Relaxed surfaces of AlMgAg15Cd8Ge7Se32 (P1)

Miller indices refer to the conventional cell with roughly a = 11.7 Å, b = 11.8 Å, c = 11.9 Å, alpha = 90.0°, beta = 90.0°, gamma = 90.0°. A slab's termination, or an adsorbate's site, needn't be the most stable one. Unless it was free, the lattice is the bulk crystal's, which may come from another functional.

A (001) slab (15 Ag, 1 Al, 8 Cd, 7 Ge, 1 Mg and 32 Se atoms), relaxed in r2SCAN with the first 24 atoms held:
64
Lattice="11.817 0 0 -0.0059 11.888 0 0 0 26.3564" pbc="T T F"
Se 10.269 1.633 11.605
Se 4.415 1.664 11.642
Se 1.542 4.328 11.585
Se 10.252 7.599 11.563
Se 4.299 7.662 11.641
Se 1.564 10.294 11.58
Se 7.566 10.253 11.617
Se 7.392 4.255 11.725
Ag 2.956 0.005 13.1
Ag 2.919 5.959 13.096
Ag 8.79 6.054 13.094
Ag 8.885 0.049 13.157
Al 5.84 2.957 13.153
Ag -0.005 8.925 13.247
Ag 11.782 3.021 13.267
Ag 5.89 9.005 13.257
Se 4.565 4.42 14.495
Se 7.184 1.499 14.593
Se 1.342 1.344 14.707
Se 10.465 4.723 14.702
Se 7.339 7.44 14.68
Se 1.422 7.33 14.766
Se 4.479 10.593 14.768
Se 10.462 10.607 14.763
Ag 0.023 8.946 8.341
Ag 5.925 3.006 8.411
Ag 11.8 3.003 8.579
Se 7.615 7.581 8.647
Se 4.2 10.309 8.635
Se 9.962 10.479 8.648
Se 7.735 1.394 8.711
Se 4.114 4.61 8.74
Se 1.889 7.404 8.681
Se 1.945 1.505 8.759
Se 9.846 4.504 8.81
Cd 5.968 11.625 10.005
Cd 0.005 6.025 10.063
Cd 5.9 6.235 10.061
Ge 8.836 8.906 10.107
Ge 3.007 8.993 10.125
Cd 0.007 11.864 10.051
Ge 8.816 2.884 10.219
Ge 2.992 3.095 10.191
Ge 5.815 0.141 16.063
Cd 2.934 3 16.08
Cd 9.049 8.75 16.064
Ge 0.002 0.047 16.191
Mg 6.058 5.902 16.239
Ge 0.051 5.971 16.169
Cd 8.979 3.217 16.374
Cd 2.952 8.863 16.365
Se 7.15 10.585 17.419
Se 4.779 1.628 17.642
Se 1.181 4.403 17.591
Se 10.85 1.674 17.655
Se 10.777 7.466 17.692
Se 1.063 10.394 17.701
Ag 2.843 0.17 17.949
Se 7.12 4.225 17.871
Se 4.78 7.584 17.897
Ag 8.835 0.36 17.98
Ag 8.881 5.919 18.009
Ag 2.932 6.03 18.055
Ag 4.75 10.113 18.417

A (001) slab (15 Ag, 1 Al, 8 Cd, 7 Ge, 1 Mg and 32 Se atoms), relaxed in r2SCAN with the first 24 atoms held:
64
Lattice="11.817 0 0 -0.0059 11.888 0 0 0 26.4875" pbc="T T F"
Se 10.269 1.633 11.736
Se 1.542 4.328 11.716
Se 10.252 7.599 11.694
Se 1.564 10.294 11.711
Se 7.566 10.253 11.748
Se 4.415 1.664 11.773
Se 4.299 7.662 11.772
Se 7.392 4.255 11.856
Ag 2.956 0.005 13.231
Ag 2.919 5.959 13.228
Ag 8.79 6.054 13.225
Ag 8.885 0.049 13.288
Al 5.84 2.957 13.284
Ag 11.782 3.021 13.398
Ag -0.005 8.925 13.378
Ag 5.89 9.005 13.388
Se 4.565 4.42 14.626
Se 7.184 1.499 14.724
Se 1.342 1.344 14.838
Se 10.465 4.723 14.834
Se 7.339 7.44 14.811
Se 1.422 7.33 14.897
Se 4.479 10.593 14.899
Se 10.462 10.607 14.894
Ag 8.814 11.881 7.621
Ag 0.132 8.746 8.214
Ag 5.83 3.242 8.273
Ag 5.884 8.93 8.467
Ag 0.016 3.035 8.64
Se 1.991 1.565 8.802
Se 4.034 4.749 8.826
Se 1.97 7.293 8.772
Se 7.745 7.371 8.789
Se 4.019 10.488 8.775
Se 7.416 1.539 8.926
Se 9.865 4.499 8.87
Se 10.268 10.351 8.876
Cd 0.029 6.002 10.234
Cd 0.195 0.175 10.303
Ge 3.022 3.139 10.307
Cd 5.886 6.076 10.341
Ge 2.928 8.931 10.287
Ge 8.85 8.88 10.303
Ge 8.855 2.945 10.371
Cd 5.817 11.664 10.367
Ge 5.879 0.046 16.31
Cd 2.917 2.963 16.29
Ge 0.013 6.017 16.3
Cd 8.775 9.029 16.344
Ge 11.751 0.087 16.37
Mg 5.986 5.98 16.446
Cd 8.985 3.097 16.585
Cd 2.972 8.941 16.603
Se 4.787 1.637 17.714
Se 1.152 4.447 17.698
Se 10.699 7.545 17.721
Se 7.334 10.834 17.673
Se 10.54 1.4 17.802
Se 1.046 10.419 17.799
Se 7.112 4.245 17.941
Ag 3.046 5.996 18.001
Se 4.791 7.696 17.952
Ag 2.935 0.071 18.064
Ag 8.848 5.957 18.051

A (01-1) slab (30 Ag, 2 Al, 16 Cd, 14 Ge, 2 Mg and 64 Se atoms), relaxed in r2SCAN with the first 64 atoms held:
128
Lattice="11.817 0 0 0.0056 16.9549 0 0 0 29.5468" pbc="T T F"
Se 1.341 4.432 11.487
Se 7.571 8.725 11.541
Se 7.317 0.13 11.63
Se 1.569 8.721 11.597
Ge 2.947 10.678 11.64
Ge 8.896 10.703 11.648
Se 1.651 12.677 11.643
Cd 8.957 2.091 11.682
Cd 2.911 2.3 11.699
Se 7.183 4.405 11.677
Ag 8.884 6.445 11.657
Ag 2.955 6.517 11.666
Se 7.534 12.669 11.699
Ag 2.955 15.01 11.689
Se 1.33 0.123 11.751
Ag 8.82 15 11.753
Cd 5.983 8.685 13.64
Se 4.3 10.729 13.613
Ag 11.781 4.278 13.692
Al 5.839 4.404 13.727
Se 10.196 10.77 13.659
Ag 0.038 12.81 13.692
Se 4.535 15.034 13.712
Se 10.532 15.085 13.734
Ge 0.03 0.116 13.766
Mg 5.965 0.162 13.75
Se 4.564 2.42 13.824
Cd 0.011 8.64 13.775
Ag 5.932 12.857 13.83
Se 10.464 2.06 13.893
Se 4.414 6.387 13.87
Se 10.268 6.436 13.874
Se 1.421 0.182 15.703
Se 7.391 4.507 15.654
Cd 2.966 14.896 15.743
Se 7.338 0.166 15.841
Se 1.542 4.555 15.804
Ge 8.838 6.549 15.755
Se 7.493 8.494 15.825
Ag 2.919 2.333 15.902
Ge 2.971 6.427 15.93
Se 1.693 8.44 15.897
Ag 2.98 10.765 15.903
Ag 8.858 10.754 15.947
Cd 8.864 15.054 15.896
Ag 8.789 2.268 15.971
Se 1.323 12.793 16.005
Se 7.256 12.824 16.156
Se 10.061 6.486 17.794
Ag 11.811 0.14 17.905
Se 4.327 6.519 17.867
Ag 11.758 8.504 17.912
Ag 5.913 8.605 17.93
Ag 5.889 0.078 17.955
Cd 11.804 4.433 17.998
Se 4.542 10.885 18.012
Se 10.516 10.893 17.981
Ge 0.005 12.882 17.975
Ge 5.807 12.89 18.036
Se 4.484 14.841 18.022
Se 10.467 14.835 18.035
Se 4.299 2.171 18.136
Se 10.251 2.271 18.146
Cd 5.871 4.322 18.052
Se 1.438 8.533 6.826
Se 7.33 8.53 6.819
Se 7.682 16.757 6.946
Se 1.715 16.813 7.182
Se 1.509 13.024 7.39
Se 7.366 13 7.413
Se 1.205 4.3 7.531
Se 7.12 4.3 7.724
Ag 2.361 10.606 7.924
Ag 8.273 10.591 7.935
Ag 8.343 2.036 8.039
Cd 2.559 6.581 7.983
Cd 8.467 6.624 8.027
Ge 8.483 14.917 8.048
Ge 2.599 14.923 8.116
Ag 2.48 2.129 8.154
Ag 6.392 0.11 9.212
Ag 0.406 8.609 9.169
Ag 6.299 8.639 9.165
Ag 0.205 0.218 9.295
Se 10.319 15.008 9.446
Se 10.479 2.365 9.53
Ge 11.782 4.362 9.517
Se 4.465 15.048 9.466
Se 4.62 2.231 9.616
Ge 5.757 4.318 9.612
Se 4.645 6.414 9.64
Se 10.567 6.412 9.633
Cd 11.754 12.649 9.57
Cd 5.831 12.654 9.628
Se 4.316 10.5 9.689
Se 10.243 10.509 9.684
Se 7.739 0.243 19.948
Se 1.668 0.231 20.02
Se 1.717 4.36 20.036
Se 7.454 8.666 20.05
Se 1.325 13.068 19.954
Se 7.216 13.127 20.044
Ge 2.906 2.285 20.094
Ge 8.857 2.355 20.099
Se 7.505 4.34 20.132
Cd 8.843 10.837 20.08
Cd 2.771 10.894 20.075
Se 1.46 8.519 20.151
Ag 3.41 6.468 20.438
Ag 8.999 6.556 20.393
Ag 3.272 14.991 20.378
Ag 9.463 15.057 20.459
Cd 5.615 0.221 21.425
Ag 11.417 4.527 21.5
Al 5.342 13.082 21.55
Ge 11.43 8.662 21.553
Cd 11.408 0.124 21.701
Ag 5.363 4.667 21.716
Mg 5.589 8.813 21.686
Ag 11.224 13.008 21.76
Se 4.17 2.302 22.078
Se 10.062 2.402 22.116
Se 4.374 11.08 22.228
Se 10.406 10.584 22.311
Se 10.59 6.758 22.476
Se 4.652 15.014 22.597
Se 4.505 6.852 22.692
Se 10.323 15.091 22.866

A (101) slab (30 Ag, 2 Al, 16 Cd, 14 Ge, 2 Mg and 64 Se atoms), relaxed in r2SCAN with the first 63 atoms held:
128
Lattice="11.888 0 0 0.0384 16.882 0 0 0 29.4473" pbc="T T F"
Ge 0.052 0.219 11.448
Se 7.599 10.714 11.417
Ag 6.056 12.832 11.444
Ag 0.03 4.347 11.537
Ag 5.938 4.327 11.477
Cd 5.974 8.604 11.522
Cd 11.9 8.573 11.521
Se 1.634 10.734 11.456
Se 7.442 14.98 11.518
Mg 5.92 0.111 11.568
Se 1.445 2.134 11.555
Se 7.358 2.192 11.599
Ag 0.051 12.812 11.553
Se 7.546 6.448 11.73
Se 1.662 6.432 11.778
Se 10.648 0.183 13.441
Se 4.434 0.246 13.592
Ag 8.972 2.261 13.622
Se 4.412 4.573 13.647
Se 10.315 4.592 13.623
Cd 8.934 14.938 13.606
Ag 2.989 2.373 13.71
Ge 3.099 6.542 13.677
Ge 8.948 6.556 13.652
Se 10.294 8.536 13.665
Se 4.327 8.556 13.65
Ag 8.925 10.825 13.711
Ag 3.021 10.862 13.701
Se 4.723 12.808 13.766
Se 10.608 12.852 13.808
Cd 3.13 14.958 13.761
Ag 5.987 0.195 15.64
Ag 0.067 0.217 15.718
Se 1.662 6.587 15.74
Se 7.66 6.665 15.659
Ag 5.958 8.671 15.692
Ag 11.892 8.65 15.718
Se 1.344 10.928 15.692
Cd 11.77 4.438 15.83
Cd 6.087 4.515 15.753
Se 7.33 10.911 15.792
Ge 0.05 12.925 15.777
Ge 5.999 12.892 15.783
Se 1.453 14.846 15.832
Se 7.373 14.84 15.845
Se 7.588 2.305 15.908
Se 1.569 2.38 15.929
Se 4.561 12.991 17.7
Se 10.598 13.037 17.733
Se 10.316 0.422 17.792
Se 4.38 0.613 17.794
Al 2.954 6.669 17.817
Se 4.418 8.519 17.846
Cd 2.992 10.804 17.771
Ge 8.933 2.375 17.886
Ge 2.886 2.462 17.892
Se 4.251 4.562 17.926
Ag 9.002 6.705 17.927
Ag 8.942 15.09 17.944
Ag 3.083 15.223 17.944
Se 10.249 4.361 17.977
Se 10.591 8.772 17.978
Cd 8.933 10.951 17.987
Se 7.594 14.885 6.683
Se 1.502 2.561 7.09
Se 7.225 6.178 7.111
Se 1.401 6.301 7.057
Se 1.689 14.872 7.343
Se 7.389 2.414 7.355
Se 1.781 10.744 7.414
Se 7.728 10.678 7.472
Ag 6.449 0.013 7.736
Ag 0.58 0.304 7.866
Ge 0.403 4.429 7.897
Cd 6.468 12.991 7.935
Ge 6.295 4.306 8.05
Ag 0.527 8.539 7.967
Ag 6.479 8.47 7.969
Cd 0.309 12.821 8.146
Ag 8.354 15.023 9.124
Se 4.376 4.447 9.331
Se 10.474 4.499 9.297
Ag 8.583 6.584 9.314
Ag 2.684 6.695 9.329
Cd 2.952 2.073 9.352
Se 10.271 8.648 9.4
Se 4.314 8.798 9.399
Al 2.868 14.976 9.36
Se 4.442 16.774 9.391
Ge 2.935 10.748 9.461
Ge 8.972 10.665 9.471
Se 10.561 16.864 9.549
Cd 8.978 2.136 9.608
Se 10.096 12.762 9.616
Se 4.227 12.854 9.551
Se 1.517 15.054 11.414
Se 1.469 6.693 19.73
Se 7.53 2.597 19.801
Cd 0.068 0.428 19.936
Se 1.587 2.586 19.863
Se 7.345 6.601 19.923
Ge 0.145 8.776 19.871
Se 1.405 10.801 19.896
Cd 6.037 0.456 19.956
Se 7.338 10.859 20.014
Se 1.546 14.956 20.067
Se 7.464 14.967 20.118
Mg 5.973 8.714 20.177
Ag 5.627 12.822 20.189
Ag 11.62 12.846 20.208
Ag 11.588 4.509 20.293
Ag 5.822 4.692 20.744
Ag 9.538 10.879 21.375
Ge 3.446 14.97 21.413
Ge 9.374 15.088 21.429
Ag 9.481 2.674 21.544
Cd 9.39 6.416 21.476
Ag 3.409 10.749 21.511
Ag 3.541 2.305 21.566
Cd 3.602 6.527 21.846
Se 10.897 8.699 21.891
Se 10.354 0.175 22.068
Se 4.546 16.872 22.125
Se 4.683 8.757 22.348
Se 4.221 13.068 22.373
Se 10.263 13.22 22.388
Se 10.682 4.575 22.676
Se 4.383 4.311 22.787

A (10-1) slab (30 Ag, 2 Al, 16 Cd, 14 Ge, 2 Mg and 64 Se atoms), relaxed in r2SCAN with the first 63 atoms held:
128
Lattice="11.888 0 0 0.0267 16.8825 0 0 0 29.4506" pbc="T T F"
Ag 3.045 14.805 11.39
Ge 3.067 2.093 11.544
Ge 8.916 2.069 11.529
Se 7.628 4.078 11.461
Se 1.63 4.157 11.54
Al 2.921 6.235 11.5
Ag 8.97 6.346 11.466
Se 1.463 8.204 11.452
Se 7.404 8.376 11.504
Ag 8.904 14.803 11.523
Se 7.513 0.145 11.599
Se 1.629 0.193 11.616
Cd 8.896 10.463 11.588
Cd 3.092 10.618 11.57
Se 1.414 12.687 11.725
Se 7.335 12.699 11.731
Se 4.379 2.024 13.512
Se 10.282 2.001 13.492
Cd 6.055 4.128 13.613
Se 4.218 6.302 13.609
Ge 11.899 12.593 13.644
Se 4.523 14.517 13.617
Se 10.56 14.55 13.571
Cd 11.738 4.204 13.691
Ag 6.017 8.259 13.65
Ag 0.012 8.368 13.672
Se 4.685 10.58 13.72
Se 10.569 10.623 13.678
Ge 5.96 12.599 13.677
Ag 5.932 16.732 13.714
Ag 11.912 16.792 13.696
Se 10.217 6.348 13.811
Se 1.305 12.467 15.639
Ag 2.956 2.042 15.713
Ge 2.853 6.226 15.708
Se 1.595 8.229 15.747
Ag 2.982 10.476 15.665
Ag 8.887 10.485 15.702
Se 7.291 12.568 15.658
Cd 8.894 14.763 15.662
Ag 8.939 1.952 15.823
Se 7.555 4.239 15.825
Se 1.537 4.261 15.751
Ge 8.901 6.218 15.795
Se 7.561 8.189 15.766
Cd 2.954 14.543 15.804
Se 1.439 16.765 15.909
Se 7.352 16.81 15.851
Se 4.347 6.091 17.554
Se 10.283 6.084 17.746
Se 4.402 1.882 17.837
Se 10.553 14.71 17.841
Ge 0.046 16.62 17.821
Se 10.616 1.729 17.897
Ag 5.954 3.928 17.929
Ag 0.034 4.007 17.909
Cd 5.935 8.252 17.879
Cd 11.862 8.25 17.91
Ag 5.919 12.423 17.895
Ag 11.853 12.448 17.917
Mg 5.914 16.738 17.931
Se 4.288 10.379 17.969
Se 10.255 10.393 17.99
Se 1.353 4.161 6.667
Se 7.33 4.154 6.836
Se 1.593 12.949 6.922
Se 7.143 8.42 7.196
Se 7.852 12.67 7.291
Se 7.534 16.542 7.314
Se 1.484 16.729 7.28
Se 1.245 8.407 7.421
Ag 8.302 2.079 7.849
Cd 8.423 6.279 7.757
Ag 2.409 2.228 7.859
Cd 2.515 6.063 7.852
Ag 2.389 10.703 7.917
Ge 2.528 14.776 7.914
Ag 8.617 10.235 8.122
Ge 8.62 14.647 8.086
Ag 0.375 4.166 9.055
Ag 6.267 4.187 9.142
Ag 0.402 12.539 9.224
Se 4.458 14.646 9.2
Ag 6.209 12.426 9.292
Cd 5.9 0.096 9.433
Se 10.619 6.309 9.446
Ge 11.885 8.3 9.377
Mg 5.92 8.45 9.403
Se 4.458 10.527 9.412
Se 10.516 14.655 9.43
Cd 11.835 0.159 9.48
Se 4.364 2.245 9.576
Se 10.296 2.271 9.586
Se 10.745 10.383 9.583
Se 4.431 6.233 9.698
Se 4.378 14.584 18.017
Se 7.803 12.479 19.801
Cd 2.931 1.863 19.926
Se 1.643 12.442 19.925
Al 2.994 14.545 19.931
Se 1.425 16.472 19.881
Cd 8.873 1.627 19.995
Ag 3.322 6.348 19.971
Se 7.592 8.337 19.99
Se 1.641 8.421 20.03
Ge 3.007 10.381 19.967
Ge 8.887 10.353 19.951
Se 7.445 16.427 19.972
Se 7.461 4.101 20.113
Se 1.464 4.194 20.135
Ag 9.251 6.248 20.184
Ag 9.488 14.702 20.367
Cd 5.593 12.604 21.156
Ge 5.568 4.048 21.421
Ag 5.443 8.219 21.422
Ag 5.392 16.859 21.423
Ge 11.494 4.049 21.488
Ag 11.388 8.133 21.482
Cd 11.382 12.599 21.602
Ag 11.378 16.607 21.694
Se 10.09 10.318 21.975
Se 4.225 10.45 21.968
Se 4.138 14.616 21.969
Se 10.462 2.121 22.18
Se 4.403 2.215 22.213
Se 4.584 5.943 22.244
Se 10.558 5.907 22.435
Se 10.412 14.569 22.801
